Relaxed structures from a DFT study of BuPO3H2 adsorbed on amorphous HfO2 with 6.7 OH per nm²

They can include metastable forms and reference structures, such as a clean host or a free molecule. Learned potentials proposed many of the starting structures, and made any amorphous part.

A slab (C4H39Hf56O129P), relaxed in r2SCAN+rVV10 with the first 98 atoms held:
229
Lattice="15.2472 0 0 -0.319 15.6743 0 0 0 37" pbc="T T F"
H 7.604 2.005 5
H -0.179 9.842 5
O 8.225 2.324 5.655
O 0.442 10.161 5.655
H 1.45 0.731 6.021
H 4.524 0.803 6.006
H 8.914 8.568 6.021
H 11.988 8.641 6.006
O 8.821 7.727 6.479
O 1.038 15.564 6.479
O 3.826 1.022 6.627
O 11.291 8.86 6.627
H 10.919 1.131 6.691
H 3.136 8.968 6.691
O 7.547 5.319 6.869
O -0.236 13.156 6.869
O 5.129 7.232 7.066
O 12.593 15.069 7.066
Hf 7.816 3.453 7.209
H 10.625 4.383 7.22
Hf 0.033 11.29 7.209
H 2.842 12.22 7.22
O 5.897 3.012 7.3
O 10.089 3.586 7.311
O 13.361 10.85 7.3
O 2.306 11.423 7.311
O 10.721 0.922 7.61
Hf 7.031 7.106 7.559
O 2.938 8.759 7.61
Hf 14.495 14.944 7.559
O 2.511 3.734 7.75
O 9.975 11.571 7.75
O 11.856 6.194 7.916
Hf 10.344 7.409 7.914
O 4.073 14.031 7.916
Hf 2.561 15.247 7.914
Hf 4.123 2.649 7.981
H 1.353 7.215 7.958
Hf 11.587 10.486 7.981
H 8.817 15.052 7.958
O 14.827 1.235 8.287
O 7.044 9.072 8.287
O 0.89 6.638 8.578
O 8.354 14.475 8.578
O 14.596 4.25 8.751
Hf 4.214 7.455 8.782
O 6.813 12.088 8.751
Hf 11.678 15.292 8.782
O 8.764 6.704 8.932
O 0.981 14.541 8.932
Hf 10.463 2.474 9.042
Hf 2.68 10.312 9.042
O 3.262 1.059 9.13
O 8.433 2.797 9.117
Hf 1.417 4.688 9.109
O 10.726 8.896 9.13
O 0.65 10.634 9.117
Hf 8.881 12.526 9.109
Hf 13.088 5.505 9.356
O 3.423 5.713 9.389
O 6.07 6.754 9.431
Hf 5.305 13.342 9.356
O 10.887 13.55 9.389
O 13.534 14.591 9.431
O 11.571 4.074 9.567
O 3.788 11.911 9.567
O 12.37 1.489 9.836
Hf 14.381 2.308 9.78
O 4.587 9.326 9.836
Hf 6.598 10.145 9.78
O 4.514 3.097 9.872
O 11.978 10.934 9.872
O 10.217 0.44 9.973
O 13.995 7.212 9.951
O 2.434 8.277 9.973
O 6.212 15.049 9.951
O 1.076 2.909 10.215
O 8.54 10.746 10.215
O 6.831 4.718 10.661
Hf 7.788 6.702 10.7
Hf 0.68 7.495 10.69
O 14.295 12.555 10.661
Hf 0.005 14.54 10.7
Hf 8.144 15.332 10.69
Hf 4.758 4.939 10.828
Hf 12.222 12.776 10.828
Hf 2.804 2.056 10.92
Hf 10.268 9.893 10.92
O 0.854 5.526 10.956
O 8.318 13.363 10.956
O 11.955 6.266 11.061
O 4.172 14.104 11.061
O 10.081 2.694 11.168
Hf 8.046 3.218 11.179
O 13.575 4.257 11.203
O 2.298 10.531 11.168
Hf 0.263 11.055 11.179
O 5.792 12.095 11.203
O 6.824 8.716 11.242
O 1.745 0.346 11.34
O 14.595 0.898 11.266
O 9.213 8.179 11.331
O 14.739 9.186 11.331
O 7.303 1.339 11.35
O 9.196 5.184 11.545
O 1.383 13.028 11.532
O 3.048 4.089 11.596
Hf 11.304 4.396 11.632
O 10.508 11.947 11.603
Hf 3.539 12.201 11.645
Hf 11.394 0.895 11.732
O 4.59 6.873 11.795
Hf 13.141 7.806 11.771
Hf 3.603 8.758 11.775
O 12.069 14.708 11.802
Hf 5.346 15.593 11.834
O 4.279 1.315 12.144
O 11.684 9.084 12.174
O 9.678 0.048 12.487
O 12.136 2.63 12.492
O 1.855 7.924 12.478
O 4.355 10.475 12.547
Hf 14.961 4.742 12.601
O 14.548 6.736 12.604
Hf 7.123 12.537 12.561
O 6.854 14.576 12.603
O 7.35 6.65 12.716
O 14.805 14.511 12.728
O 5.151 4.564 12.923
O 12.625 12.396 12.923
Hf 0.575 0.947 12.986
Hf 8.028 8.784 12.963
O 2.196 2.272 13.197
O 9.664 10.128 13.163
O 7.136 10.604 13.238
O 14.946 2.783 13.266
O 7.885 3.585 13.251
O 0.118 11.415 13.252
O 10.696 4.812 13.529
O 2.884 12.696 13.483
Hf 3.086 4.205 13.583
Hf 10.6 12.025 13.585
Hf 5.465 6.692 13.739
Hf 0.958 13.367 13.745
O 1.394 5.264 13.798
Hf 8.731 5.506 13.753
Hf 12.962 14.529 13.759
O 11.842 0.574 13.851
H 15.003 7.141 13.928
O 4.045 8.371 13.87
H 7.311 15.004 13.876
O 6.027 1.42 14.046
O 13.432 9.23 14.016
O 5.626 12.387 14.034
O 8.785 13.01 13.967
O 4.444 14.932 13.959
Hf 3.682 1.014 14.11
Hf 13.148 2.343 14.143
O 13.417 4.512 14.086
O 9.42 7.598 14.088
O 1.65 15.455 14.072
Hf 11.105 8.86 14.181
O 12.228 7.096 14.294
Hf 5.386 10.158 14.293
O 14.258 0.594 14.396
Hf 6.184 3.452 14.381
Hf 2.201 7.284 14.384
O 6.494 8.379 14.357
Hf 13.685 11.246 14.377
Hf 9.742 15.259 14.423
O 3.74 5.929 14.63
O 11.166 13.803 14.588
O 4.106 2.988 14.82
O 0.125 7.382 14.849
O 11.602 10.864 14.803
O 7.684 15.275 14.811
O 6.828 5.383 14.868
H 8.505 12.7 14.91
O 14.266 13.22 14.859
Hf 4.104 13.203 14.998
Hf 11.878 5.281 15.083
O 3.944 11.1 15.523
O 12.009 3.126 15.713
O 9.771 5.308 15.706
O 2.005 13.264 15.682
Hf 6.405 0.399 15.795
Hf 13.74 8.162 15.8
H 8.514 8.839 15.802
H 3.171 10.571 15.776
O 8.886 9.734 15.888
O 10.162 0.86 15.952
H 11.282 2.528 15.988
O 2.287 8.497 15.963
O 6.459 10.483 16.126
O 4.28 0.64 16.167
O 6.651 2.529 16.211
O 11.682 8.686 16.248
O 14.157 10.292 16.17
O 8.374 12.16 16.322
H 1.631 13.796 16.39
O 5.509 14.065 16.403
H 9.363 5.703 16.481
H 1.517 8.546 16.55
H 6.278 13.486 16.523
H 9.395 0.892 16.551
O 13.016 6.235 16.605
P 7.863 10.774 16.601
H 4.095 1.413 16.713
H 11.55 9.546 16.663
H 7.13 2.746 17.014
H 6.929 8.04 16.972
H 14.622 10.467 16.992
O 7.586 0.533 17.433
H 13.339 5.926 17.451
O 14.852 8.255 17.493
H 7.464 15.41 17.931
H 6.306 5.917 18.013
H -0.118 7.499 18.011
C 6.939 7.993 18.067
H 8.041 6.131 18.234
H 9.026 8.488 18.271
C 7.96 10.36 18.35
H 5.97 8.397 18.377
C 7.06 6.538 18.498
C 8.062 8.855 18.641
H 7.069 10.788 18.819
H 8.828 10.883 18.76
H 6.952 6.434 19.58
H 8.086 8.723 19.728

A slab (C4H39Hf56O129P), relaxed in r2SCAN+rVV10 with the first 98 atoms held:
229
Lattice="15.2472 0 0 -0.319 15.6743 0 0 0 37" pbc="T T F"
H 7.604 2.005 5
H -0.179 9.842 5
O 8.225 2.324 5.655
O 0.442 10.161 5.655
H 1.45 0.731 6.021
H 4.524 0.803 6.006
H 8.914 8.568 6.021
H 11.988 8.641 6.006
O 8.821 7.727 6.479
O 1.038 15.564 6.479
O 3.826 1.022 6.627
O 11.291 8.86 6.627
H 10.919 1.131 6.691
H 3.136 8.968 6.691
O 7.547 5.319 6.869
O -0.236 13.156 6.869
O 5.129 7.232 7.066
O 12.593 15.069 7.066
Hf 7.816 3.453 7.209
H 10.625 4.383 7.22
Hf 0.033 11.29 7.209
H 2.842 12.22 7.22
O 5.897 3.012 7.3
O 10.089 3.586 7.311
O 13.361 10.85 7.3
O 2.306 11.423 7.311
O 10.721 0.922 7.61
Hf 7.031 7.106 7.559
O 2.938 8.759 7.61
Hf 14.495 14.944 7.559
O 2.511 3.734 7.75
O 9.975 11.571 7.75
O 11.856 6.194 7.916
Hf 10.344 7.409 7.914
O 4.073 14.031 7.916
Hf 2.561 15.247 7.914
Hf 4.123 2.649 7.981
H 1.353 7.215 7.958
Hf 11.587 10.486 7.981
H 8.817 15.052 7.958
O 14.827 1.235 8.287
O 7.044 9.072 8.287
O 0.89 6.638 8.578
O 8.354 14.475 8.578
O 14.596 4.25 8.751
Hf 4.214 7.455 8.782
O 6.813 12.088 8.751
Hf 11.678 15.292 8.782
O 8.764 6.704 8.932
O 0.981 14.541 8.932
Hf 10.463 2.474 9.042
Hf 2.68 10.312 9.042
O 3.262 1.059 9.13
O 8.433 2.797 9.117
Hf 1.417 4.688 9.109
O 10.726 8.896 9.13
O 0.65 10.634 9.117
Hf 8.881 12.526 9.109
Hf 13.088 5.505 9.356
O 3.423 5.713 9.389
O 6.07 6.754 9.431
Hf 5.305 13.342 9.356
O 10.887 13.55 9.389
O 13.534 14.591 9.431
O 11.571 4.074 9.567
O 3.788 11.911 9.567
O 12.37 1.489 9.836
Hf 14.381 2.308 9.78
O 4.587 9.326 9.836
Hf 6.598 10.145 9.78
O 4.514 3.097 9.872
O 11.978 10.934 9.872
O 10.217 0.44 9.973
O 13.995 7.212 9.951
O 2.434 8.277 9.973
O 6.212 15.049 9.951
O 1.076 2.909 10.215
O 8.54 10.746 10.215
O 6.831 4.718 10.661
Hf 7.788 6.702 10.7
Hf 0.68 7.495 10.69
O 14.295 12.555 10.661
Hf 0.005 14.54 10.7
Hf 8.144 15.332 10.69
Hf 4.758 4.939 10.828
Hf 12.222 12.776 10.828
Hf 2.804 2.056 10.92
Hf 10.268 9.893 10.92
O 0.854 5.526 10.956
O 8.318 13.363 10.956
O 11.955 6.266 11.061
O 4.172 14.104 11.061
O 10.081 2.694 11.168
Hf 8.046 3.218 11.179
O 13.575 4.257 11.203
O 2.298 10.531 11.168
Hf 0.263 11.055 11.179
O 5.792 12.095 11.203
O 14.613 0.877 11.235
O 1.75 0.343 11.329
O 7.277 1.346 11.333
O 9.201 8.187 11.338
O 6.808 8.735 11.267
O 14.747 9.187 11.338
O 9.162 5.182 11.538
O 1.427 13.018 11.546
O 3.049 4.082 11.593
Hf 11.352 4.357 11.645
O 10.512 11.924 11.587
Hf 3.518 12.23 11.631
Hf 3.592 8.728 11.743
Hf 11.371 0.925 11.774
O 4.586 6.867 11.791
Hf 13.133 7.785 11.776
O 12.036 14.716 11.777
Hf 5.358 15.645 11.757
O 4.216 1.243 12.166
O 11.701 9.108 12.162
O 9.623 0.071 12.463
O 1.849 7.916 12.468
O 4.348 10.467 12.492
O 12.128 2.625 12.583
Hf 14.948 4.722 12.633
O 14.551 6.728 12.607
Hf 7.152 12.573 12.609
O 6.748 14.576 12.619
O 7.337 6.674 12.728
O 14.812 14.456 12.705
O 5.149 4.566 12.917
O 12.621 12.402 12.919
Hf 0.568 0.937 12.963
Hf 8.029 8.778 12.989
O 2.186 2.282 13.225
O 9.642 10.119 13.212
O 14.921 2.765 13.296
O 7.888 3.571 13.254
O 7.143 10.613 13.268
O 0.085 11.457 13.263
O 10.706 4.924 13.472
O 2.924 12.65 13.535
Hf 3.074 4.217 13.578
Hf 10.533 12.035 13.569
Hf 8.735 5.521 13.728
Hf 0.979 13.369 13.744
Hf 12.892 14.517 13.701
O 1.384 5.276 13.801
Hf 5.467 6.693 13.755
O 4.03 8.384 13.835
O 8.839 13.112 13.798
O 11.759 0.519 13.885
H 14.999 7.151 13.924
H 7.221 15.057 13.908
O 5.935 1.401 14.026
O 13.447 9.295 14.037
O 9.439 7.614 14.071
Hf 5.341 10.155 14.146
O 5.627 12.339 14.101
O 1.655 15.431 14.055
O 14.224 0.523 14.225
Hf 3.671 1.037 14.169
O 13.432 4.508 14.151
O 12.273 7.139 14.221
Hf 11.13 8.87 14.152
Hf 13.169 2.315 14.31
O 4.455 14.932 14.341
Hf 9.643 15.07 14.349
Hf 6.184 3.438 14.378
Hf 2.192 7.298 14.375
O 6.462 8.426 14.398
Hf 13.646 11.291 14.401
O 3.729 5.95 14.62
O 11.176 13.746 14.591
O 4.105 3.038 14.826
O 0.127 7.413 14.841
O 11.562 10.871 14.821
O 7.606 15.306 14.828
O 6.798 5.38 14.858
O 14.266 13.29 14.924
Hf 11.864 5.334 15.055
Hf 4.095 13.117 15.102
O 11.712 3.256 15.563
O 9.743 5.361 15.678
O 4.207 10.95 15.72
O 1.992 13.197 15.717
Hf 6.264 0.333 15.81
Hf 13.751 8.207 15.798
H 10.959 2.75 15.888
O 2.32 8.533 15.948
H 3.483 10.358 16.006
O 10.189 0.396 16.143
O 6.685 2.453 16.169
O 11.671 8.697 16.231
O 14.114 10.339 16.209
H 14.447 14.487 16.154
O 4.21 0.875 16.262
O 13.831 1.852 16.386
H 9.345 5.871 16.388
H 1.636 13.736 16.431
H 1.549 8.601 16.532
H 4.136 1.756 16.647
O 13.004 6.291 16.581
H 11.589 9.577 16.617
O 5.258 14.068 16.621
H 11.537 0.125 16.668
H 9.412 0.452 16.724
O 14.617 15.19 16.854
O 12.161 15.41 16.904
H 7.144 2.643 16.99
H 14.589 10.516 17.024
P 13.785 0.545 17.139
H 13.386 5.93 17.382
H 5.652 13.695 17.411
O 7.431 0.403 17.486
O 14.889 8.288 17.476
H -0.062 7.518 17.964
H 7.226 15.344 18.093
H 12.914 2.786 18.801
C 13.958 0.905 18.882
H 14.955 1.331 19.029
H 11.889 1.422 19.204
C 12.877 1.861 19.385
H 13.608 15.628 19.421
H 11.976 4.077 20.824
C 13.024 2.18 20.868
H 14.014 2.613 21.045
H 10.951 2.702 21.226
H 12.992 1.247 21.442
C 11.945 3.13 21.368
H 12.066 3.351 22.429

A slab (C4H39Hf56O129P), relaxed in r2SCAN+rVV10 with the first 98 atoms held:
229
Lattice="15.2472 0 0 -0.319 15.6743 0 0 0 37" pbc="T T F"
H 7.604 2.005 5
H -0.179 9.842 5
O 8.225 2.324 5.655
O 0.442 10.161 5.655
H 1.45 0.731 6.021
H 4.524 0.803 6.006
H 8.914 8.568 6.021
H 11.988 8.641 6.006
O 8.821 7.727 6.479
O 1.038 15.564 6.479
O 3.826 1.022 6.627
O 11.291 8.86 6.627
H 10.919 1.131 6.691
H 3.136 8.968 6.691
O 7.547 5.319 6.869
O -0.236 13.156 6.869
O 5.129 7.232 7.066
O 12.593 15.069 7.066
Hf 7.816 3.453 7.209
H 10.625 4.383 7.22
Hf 0.033 11.29 7.209
H 2.842 12.22 7.22
O 5.897 3.012 7.3
O 10.089 3.586 7.311
O 13.361 10.85 7.3
O 2.306 11.423 7.311
O 10.721 0.922 7.61
Hf 7.031 7.106 7.559
O 2.938 8.759 7.61
Hf 14.495 14.944 7.559
O 2.511 3.734 7.75
O 9.975 11.571 7.75
O 11.856 6.194 7.916
Hf 10.344 7.409 7.914
O 4.073 14.031 7.916
Hf 2.561 15.247 7.914
Hf 4.123 2.649 7.981
H 1.353 7.215 7.958
Hf 11.587 10.486 7.981
H 8.817 15.052 7.958
O 14.827 1.235 8.287
O 7.044 9.072 8.287
O 0.89 6.638 8.578
O 8.354 14.475 8.578
O 14.596 4.25 8.751
Hf 4.214 7.455 8.782
O 6.813 12.088 8.751
Hf 11.678 15.292 8.782
O 8.764 6.704 8.932
O 0.981 14.541 8.932
Hf 10.463 2.474 9.042
Hf 2.68 10.312 9.042
O 3.262 1.059 9.13
O 8.433 2.797 9.117
Hf 1.417 4.688 9.109
O 10.726 8.896 9.13
O 0.65 10.634 9.117
Hf 8.881 12.526 9.109
Hf 13.088 5.505 9.356
O 3.423 5.713 9.389
O 6.07 6.754 9.431
Hf 5.305 13.342 9.356
O 10.887 13.55 9.389
O 13.534 14.591 9.431
O 11.571 4.074 9.567
O 3.788 11.911 9.567
O 12.37 1.489 9.836
Hf 14.381 2.308 9.78
O 4.587 9.326 9.836
Hf 6.598 10.145 9.78
O 4.514 3.097 9.872
O 11.978 10.934 9.872
O 10.217 0.44 9.973
O 13.995 7.212 9.951
O 2.434 8.277 9.973
O 6.212 15.049 9.951
O 1.076 2.909 10.215
O 8.54 10.746 10.215
O 6.831 4.718 10.661
Hf 7.788 6.702 10.7
Hf 0.68 7.495 10.69
O 14.295 12.555 10.661
Hf 0.005 14.54 10.7
Hf 8.144 15.332 10.69
Hf 4.758 4.939 10.828
Hf 12.222 12.776 10.828
Hf 2.804 2.056 10.92
Hf 10.268 9.893 10.92
O 0.854 5.526 10.956
O 8.318 13.363 10.956
O 11.955 6.266 11.061
O 4.172 14.104 11.061
O 10.081 2.694 11.168
Hf 8.046 3.218 11.179
O 13.575 4.257 11.203
O 2.298 10.531 11.168
Hf 0.263 11.055 11.179
O 5.792 12.095 11.203
O 1.734 0.348 11.335
O 14.591 0.894 11.265
O 7.282 1.345 11.321
O 9.201 8.185 11.305
O 6.809 8.717 11.253
O 14.744 9.184 11.329
O 9.196 5.185 11.549
O 1.395 13.026 11.536
O 3.05 4.08 11.593
Hf 11.314 4.392 11.633
Hf 11.393 0.894 11.729
O 10.524 11.919 11.662
Hf 3.528 12.21 11.652
O 4.591 6.868 11.795
Hf 13.149 7.802 11.786
Hf 3.624 8.762 11.774
O 12.06 14.703 11.8
Hf 5.358 15.641 11.772
O 4.219 1.25 12.16
O 11.676 9.065 12.171
O 9.648 0.086 12.473
O 12.148 2.62 12.481
O 1.878 7.932 12.482
Hf 14.967 4.733 12.601
O 14.568 6.732 12.605
O 4.359 10.484 12.566
Hf 7.099 12.558 12.554
O 6.786 14.59 12.598
O 7.343 6.649 12.712
O 14.799 14.501 12.726
O 5.156 4.567 12.919
Hf 8.046 8.767 12.95
Hf 0.576 0.936 12.989
O 12.611 12.4 12.951
O 2.189 2.277 13.227
O 7.882 3.555 13.238
O 9.664 10.084 13.211
O 7.166 10.612 13.198
O 0.13 11.408 13.24
O 14.945 2.771 13.261
O 10.697 4.761 13.535
O 2.901 12.714 13.504
Hf 3.086 4.212 13.58
Hf 8.746 5.497 13.743
Hf 5.482 6.684 13.744
Hf 10.568 11.993 13.674
O 11.826 0.567 13.845
O 1.401 5.271 13.791
O 8.784 13.182 13.814
Hf 0.954 13.367 13.754
Hf 12.945 14.505 13.762
H 15.039 7.125 13.923
O 4.102 8.372 13.864
H 7.274 15.025 13.907
O 5.958 1.397 14.006
O 9.462 7.517 13.986
O 13.466 9.192 13.989
O 5.617 12.385 14.036
Hf 13.149 2.328 14.137
O 13.423 4.496 14.081
O 1.653 15.435 14.069
Hf 3.675 1.026 14.163
Hf 11.114 8.81 14.177
O 12.249 7.062 14.27
Hf 5.442 10.171 14.282
O 4.461 14.939 14.294
O 14.25 0.579 14.39
Hf 6.191 3.426 14.374
Hf 2.224 7.297 14.375
O 6.551 8.383 14.417
Hf 13.693 11.224 14.362
Hf 9.715 15.267 14.4
O 3.748 5.938 14.628
O 11.144 13.806 14.612
H 8.561 12.792 14.709
O 4.114 3.025 14.822
O 0.162 7.368 14.847
O 11.655 10.804 14.795
O 7.64 15.283 14.832
O 6.836 5.366 14.859
O 14.271 13.203 14.858
Hf 11.884 5.261 15.08
Hf 4.084 13.106 15.075
O 4.016 10.993 15.597
O 12.014 3.111 15.713
O 9.785 5.319 15.707
H 8.045 8.63 15.712
O 9.104 11.692 15.726
O 1.971 13.185 15.697
Hf 6.274 0.321 15.785
Hf 13.767 8.142 15.784
H 3.274 10.393 15.807
O 10.121 0.852 15.948
O 2.314 8.574 15.916
H 11.28 2.52 15.985
O 8.758 9.233 16.012
O 6.709 10.717 16.012
O 4.22 0.856 16.249
O 6.67 2.45 16.165
O 11.716 8.651 16.239
O 14.174 10.269 16.154
P 8.177 10.687 16.374
H 1.581 13.655 16.439
H 9.341 0.891 16.524
H 9.4 5.769 16.463
H 1.545 8.62 16.505
H 4.153 1.732 16.644
O 13.046 6.213 16.587
H 11.602 9.521 16.638
O 5.273 14.056 16.574
H 7.134 2.623 16.987
H 14.649 10.441 16.971
H 5.699 13.646 17.328
H 13.357 5.916 17.443
O 7.413 0.424 17.465
O 14.886 8.244 17.475
H -0.061 7.481 17.97
H 7.346 15.351 18.009
C 8.335 10.824 18.154
H 9.398 10.715 18.394
H 8.062 11.851 18.422
H 7.774 8.8 18.627
H 6.438 9.934 18.646
C 7.489 9.815 18.926
C 7.64 9.956 20.437
H 8.696 9.844 20.706
H 7.355 10.971 20.734
H 7.091 7.92 20.941
H 5.741 9.052 20.963
C 6.801 8.941 21.201
H 6.916 9.056 22.28

A slab (C4H39Hf56O129P), relaxed in r2SCAN+rVV10 with the first 98 atoms held:
229
Lattice="15.2472 0 0 -0.319 15.6743 0 0 0 37" pbc="T T F"
H 7.604 2.005 5
H -0.179 9.842 5
O 8.225 2.324 5.655
O 0.442 10.161 5.655
H 1.45 0.731 6.021
H 4.524 0.803 6.006
H 8.914 8.568 6.021
H 11.988 8.641 6.006
O 8.821 7.727 6.479
O 1.038 15.564 6.479
O 3.826 1.022 6.627
O 11.291 8.86 6.627
H 10.919 1.131 6.691
H 3.136 8.968 6.691
O 7.547 5.319 6.869
O -0.236 13.156 6.869
O 5.129 7.232 7.066
O 12.593 15.069 7.066
Hf 7.816 3.453 7.209
H 10.625 4.383 7.22
Hf 0.033 11.29 7.209
H 2.842 12.22 7.22
O 5.897 3.012 7.3
O 10.089 3.586 7.311
O 13.361 10.85 7.3
O 2.306 11.423 7.311
O 10.721 0.922 7.61
Hf 7.031 7.106 7.559
O 2.938 8.759 7.61
Hf 14.495 14.944 7.559
O 2.511 3.734 7.75
O 9.975 11.571 7.75
O 11.856 6.194 7.916
Hf 10.344 7.409 7.914
O 4.073 14.031 7.916
Hf 2.561 15.247 7.914
Hf 4.123 2.649 7.981
H 1.353 7.215 7.958
Hf 11.587 10.486 7.981
H 8.817 15.052 7.958
O 14.827 1.235 8.287
O 7.044 9.072 8.287
O 0.89 6.638 8.578
O 8.354 14.475 8.578
O 14.596 4.25 8.751
Hf 4.214 7.455 8.782
O 6.813 12.088 8.751
Hf 11.678 15.292 8.782
O 8.764 6.704 8.932
O 0.981 14.541 8.932
Hf 10.463 2.474 9.042
Hf 2.68 10.312 9.042
O 3.262 1.059 9.13
O 8.433 2.797 9.117
Hf 1.417 4.688 9.109
O 10.726 8.896 9.13
O 0.65 10.634 9.117
Hf 8.881 12.526 9.109
Hf 13.088 5.505 9.356
O 3.423 5.713 9.389
O 6.07 6.754 9.431
Hf 5.305 13.342 9.356
O 10.887 13.55 9.389
O 13.534 14.591 9.431
O 11.571 4.074 9.567
O 3.788 11.911 9.567
O 12.37 1.489 9.836
Hf 14.381 2.308 9.78
O 4.587 9.326 9.836
Hf 6.598 10.145 9.78
O 4.514 3.097 9.872
O 11.978 10.934 9.872
O 10.217 0.44 9.973
O 13.995 7.212 9.951
O 2.434 8.277 9.973
O 6.212 15.049 9.951
O 1.076 2.909 10.215
O 8.54 10.746 10.215
O 6.831 4.718 10.661
Hf 7.788 6.702 10.7
Hf 0.68 7.495 10.69
O 14.295 12.555 10.661
Hf 0.005 14.54 10.7
Hf 8.144 15.332 10.69
Hf 4.758 4.939 10.828
Hf 12.222 12.776 10.828
Hf 2.804 2.056 10.92
Hf 10.268 9.893 10.92
O 0.854 5.526 10.956
O 8.318 13.363 10.956
O 11.955 6.266 11.061
O 4.172 14.104 11.061
O 10.081 2.694 11.168
Hf 8.046 3.218 11.179
O 13.575 4.257 11.203
O 2.298 10.531 11.168
Hf 0.263 11.055 11.179
O 5.792 12.095 11.203
O 1.72 0.338 11.321
O 14.579 0.929 11.291
O 7.281 1.343 11.331
O 9.195 8.189 11.338
O 6.806 8.736 11.266
O 14.738 9.184 11.326
O 9.163 5.184 11.532
O 1.405 13.022 11.545
O 3.051 4.083 11.595
Hf 11.336 4.366 11.643
O 10.514 11.917 11.597
Hf 3.527 12.229 11.632
Hf 3.588 8.729 11.743
Hf 11.388 0.916 11.769
O 4.579 6.868 11.79
Hf 13.134 7.806 11.76
O 12.05 14.707 11.796
Hf 5.366 15.64 11.764
O 4.216 1.226 12.15
O 11.672 9.077 12.169
O 9.635 0.082 12.473
O 12.155 2.634 12.548
O 1.836 7.926 12.467
O 4.348 10.462 12.492
Hf 14.929 4.748 12.61
O 14.529 6.732 12.611
Hf 7.168 12.566 12.609
O 6.755 14.561 12.612
O 7.327 6.672 12.725
O 14.803 14.484 12.718
O 5.142 4.572 12.918
O 12.613 12.394 12.922
Hf 0.563 0.921 12.983
Hf 8.028 8.778 12.99
O 2.194 2.26 13.16
O 7.883 3.571 13.246
O 9.643 10.118 13.228
O 0.098 11.407 13.245
O 7.141 10.607 13.269
O 14.989 2.799 13.423
O 10.677 4.913 13.477
O 2.913 12.652 13.523
Hf 3.067 4.212 13.584
Hf 10.54 12.043 13.584
O 1.381 5.304 13.737
Hf 8.711 5.52 13.736
Hf 12.922 14.515 13.747
Hf 5.458 6.686 13.753
O 4.021 8.376 13.835
O 8.848 13.103 13.798
Hf 0.95 13.341 13.753
O 11.805 0.53 13.867
H 14.995 7.117 13.929
H 7.197 14.96 13.939
O 5.946 1.38 14.006
O 13.424 9.234 14.004
O 13.381 4.524 14.106
O 9.428 7.607 14.073
Hf 5.341 10.149 14.146
O 5.626 12.331 14.101
O 1.647 15.422 14.062
Hf 3.664 1.02 14.152
Hf 11.122 8.854 14.167
Hf 13.108 2.288 14.308
O 12.241 7.097 14.319
O 4.447 14.921 14.322
O 14.247 0.541 14.359
Hf 6.181 3.419 14.368
Hf 2.187 7.289 14.368
O 6.457 8.418 14.396
Hf 13.649 11.262 14.377
Hf 9.64 15.119 14.374
O 3.717 5.941 14.624
O 11.187 13.773 14.628
H 0.644 3.042 14.655
O 4.122 3.015 14.79
O 11.569 10.849 14.827
O 6.791 5.371 14.855
O 0.116 7.355 14.855
O 14.282 13.201 14.867
O 7.568 15.209 14.859
Hf 11.82 5.255 15.067
Hf 4.088 13.102 15.091
O 1.173 3.111 15.541
O 11.596 3.142 15.49
H 10.868 2.536 15.73
O 9.709 5.357 15.69
O 4.198 10.939 15.713
O 1.986 13.127 15.699
Hf 6.246 0.316 15.8
Hf 13.728 8.157 15.768
O 10.037 0.711 15.926
O 2.293 8.535 15.935
H 3.468 10.352 15.99
O 4.182 0.885 16.248
O 6.651 2.446 16.165
O 14.053 2.664 16.248
O 14.131 10.272 16.165
O 11.669 8.651 16.269
H 9.281 5.838 16.402
H 9.267 0.75 16.514
H 1.534 8.582 16.534
H 1.588 13.506 16.487
H 0.593 0.439 16.624
H 4.142 1.79 16.579
O 13.096 6.116 16.64
O 5.189 14.076 16.63
P 0.139 3.163 16.72
H 11.598 9.514 16.693
H 14.524 5.152 16.935
H 7.126 2.624 16.98
H 14.595 10.435 16.99
O 0.046 4.623 17.287
H -0.061 13.677 17.439
O 7.367 0.412 17.49
H 12.807 6.276 17.545
O 14.794 8.228 17.495
H 5.484 13.795 17.497
C 0.449 0.66 17.688
H 14.623 0.547 17.868
C 0.835 2.117 17.985
H 1.921 2.253 17.974
H 15.093 7.437 17.95
H 7.346 15.324 17.989
H 1.934 15.263 18.138
C 0.228 13.946 18.462
C 0.905 15.315 18.514
H 0.864 13.156 18.869
H 0.471 2.431 18.966
H 14.549 13.957 19.039
H 0.976 15.646 19.555
